Relaxed crystal structures

Zr5Sb3 (P63/mcm), no spin, relaxed in r2SCAN+rVV10:
{"group": "P6_3/mcm", "cell": {"a": 8.462, "c": 5.762}, "sites": [["Zr", "4d", "1/3", "2/3", 0], ["Zr", "6g", 0.2536, 0, 0.25], ["Sb", "6g", 0.6129, 0, 0.25]]}

Zr2Ti3SiSb3 (P63/mcm), relaxed in r2SCAN+rVV10:
{"group": "P6_3/mcm", "cell": {"a": 8.328, "c": 5.687}, "sites": [["Zr", "4d", "1/3", "2/3", 0], ["Ti", "6g", 0.26, 0, 0.25], ["Sb", "6g", 0.6114, 0, 0.25], ["Si", "2b", 0, 0, 0]]}

Hf3Zr2Sb3 (P63/mcm), relaxed in r2SCAN+rVV10:
{"group": "P6_3/mcm", "cell": {"a": 8.392, "c": 5.698}, "sites": [["Zr", "4d", "1/3", "2/3", 0], ["Hf", "6g", 0.2462, 0, 0.25], ["Sb", "6g", 0.6113, 0, 0.25]]}

Zr5RuSb3 (P63/mcm), relaxed in r2SCAN+rVV10:
{"group": "P6_3/mcm", "cell": {"a": 8.659, "c": 5.849}, "sites": [["Zr", "4d", "1/3", "2/3", 0], ["Zr", "6g", 0.2554, 0, 0.25], ["Sb", "6g", 0.6061, 0, 0.25], ["Ru", "2b", 0, 0, 0]]}

Zr5BSb3 (P63/mcm), relaxed in r2SCAN+rVV10:
{"group": "P6_3/mcm", "cell": {"a": 8.466, "c": 5.769}, "sites": [["Zr", "4d", "1/3", "2/3", 0], ["Zr", "6g", 0.2342, 0, 0.25], ["Sb", "6g", 0.6012, 0, 0.25], ["B", "2b", 0, 0, 0]]}

Hf3Zr2BSb3 (P63/mcm), relaxed in r2SCAN+rVV10:
{"group": "P6_3/mcm", "cell": {"a": 8.403, "c": 5.731}, "sites": [["Zr", "4d", "1/3", "2/3", 0], ["Hf", "6g", 0.2314, 0, 0.25], ["Sb", "6g", 0.6012, 0, 0.25], ["B", "2b", 0, 0, 0]]}

Zr2Ti3BSb3 (P63/mcm), relaxed in r2SCAN+rVV10:
{"group": "P6_3/mcm", "cell": {"a": 8.227, "c": 5.631}, "sites": [["Zr", "4d", "1/3", "2/3", 0], ["Ti", "6g", 0.2235, 0, 0.25], ["Sb", "6g", 0.6098, 0, 0.25], ["B", "2b", 0, 0, 0]]}

Zr4Sb5 (P63/mcm), relaxed in r2SCAN+rVV10:
{"group": "P6_3/mcm", "cell": {"a": 9.019, "c": 5.897}, "sites": [["Zr", "6g", 0.3754, 0, 0.25], ["Zr", "2b", 0, 0, 0], ["Sb", "4d", "1/3", "2/3", 0], ["Sb", "6g", 0.7162, 0, 0.25]]}

Zr2Nb3Sb3 (P63/mcm), relaxed in PBE:
{"group": "P6_3/mcm", "cell": {"a": 8.268, "c": 5.666}, "sites": [["Zr", "4d", "1/3", "2/3", 0], ["Nb", "6g", 0.2571, 0, 0.25], ["Sb", "6g", 0.6172, 0, 0.25]]}

Sc3Zr2Sb3 (P63/mcm), relaxed in PBE:
{"group": "P6_3/mcm", "cell": {"a": 8.52, "c": 5.844}, "sites": [["Zr", "4d", "1/3", "2/3", 0], ["Sc", "6g", 0.2544, 0, 0.25], ["Sb", "6g", 0.6166, 0, 0.25]]}

Hf3Zr2BeSb3 (P63/mcm), relaxed in r2SCAN+rVV10:
{"group": "P6_3/mcm", "cell": {"a": 8.473, "c": 5.717}, "sites": [["Zr", "4d", "1/3", "2/3", 0], ["Hf", "6g", 0.2507, 0, 0.25], ["Sb", "6g", 0.6095, 0, 0.25], ["Be", "2b", 0, 0, 0]]}

Zr2Ti3CuSb3 (P63/mcm), relaxed in r2SCAN+rVV10:
{"group": "P6_3/mcm", "cell": {"a": 8.298, "c": 5.667}, "sites": [["Zr", "4d", "1/3", "2/3", 0], ["Ti", "6g", 0.2674, 0, 0.25], ["Sb", "6g", 0.6244, 0, 0.25], ["Cu", "2b", 0, 0, 0]]}

Hf3Zr2CoSb3 (P63/mcm), relaxed in r2SCAN+rVV10:
{"group": "P6_3/mcm", "cell": {"a": 8.553, "c": 5.7}, "sites": [["Zr", "4d", "1/3", "2/3", 0], ["Hf", "6g", 0.2514, 0, 0.25], ["Sb", "6g", 0.6093, 0, 0.25], ["Co", "2b", 0, 0, 0]]}

Hf3Zr2FeSb3 (P-62m), relaxed in r2SCAN+rVV10:
{"group": "P-62m", "cell": {"a": 8.571, "c": 5.726}, "sites": [["Hf", "3f", 0.2432, 0, 0], ["Hf", "3g", 0.7227, 0, 0.5], ["Zr", "4h", "1/3", "2/3", 0.2527], ["Fe", "2e", 0, 0, 0.2811], ["Sb", "3f", 0.6039, 0, 0], ["Sb", "3g", 0.3749, 0, 0.5]]}

Hf3Zr2MnSb3 (P63/mcm), relaxed in r2SCAN+rVV10:
{"group": "P6_3/mcm", "cell": {"a": 8.583, "c": 5.734}, "sites": [["Zr", "4d", "1/3", "2/3", 0], ["Hf", "6g", 0.2644, 0, 0.25], ["Sb", "6g", 0.616, 0, 0.25], ["Mn", "2b", 0, 0, 0]]}

Mg3Zr2Sb3 (P63/mcm), relaxed in PBE:
{"group": "P6_3/mcm", "cell": {"a": 8.558, "c": 6.03}, "sites": [["Zr", "4d", "1/3", "2/3", 0], ["Mg", "6g", 0.2815, 0, 0.25], ["Sb", "6g", 0.6306, 0, 0.25]]}

Hf3Zr2PtSb3 (P63/mcm), relaxed in r2SCAN+rVV10:
{"group": "P6_3/mcm", "cell": {"a": 8.649, "c": 5.743}, "sites": [["Zr", "4d", "1/3", "2/3", 0], ["Hf", "6g", 0.2694, 0, 0.25], ["Sb", "6g", 0.614, 0, 0.25], ["Pt", "2b", 0, 0, 0]]}

Hf3Zr2IrSb3 (P63/mcm), relaxed in PBE:
{"group": "P6_3/mcm", "cell": {"a": 8.71, "c": 5.814}, "sites": [["Zr", "4d", "1/3", "2/3", 0], ["Hf", "6g", 0.2607, 0, 0.25], ["Sb", "6g", 0.6081, 0, 0.25], ["Ir", "2b", 0, 0, 0]]}

Zr2Ti3PtSb3 (P63/mcm), relaxed in r2SCAN+rVV10:
{"group": "P6_3/mcm", "cell": {"a": 8.398, "c": 5.662}, "sites": [["Zr", "4d", "1/3", "2/3", 0], ["Ti", "6g", 0.2713, 0, 0.25], ["Sb", "6g", 0.6208, 0, 0.25], ["Pt", "2b", 0, 0, 0]]}

Zr2Ti3ZnSb3 (P63/mcm), relaxed in PBE:
{"group": "P6_3/mcm", "cell": {"a": 8.372, "c": 5.746}, "sites": [["Zr", "4d", "1/3", "2/3", 0], ["Ti", "6g", 0.2726, 0, 0.25], ["Sb", "6g", 0.623, 0, 0.25], ["Zn", "2b", 0, 0, 0]]}
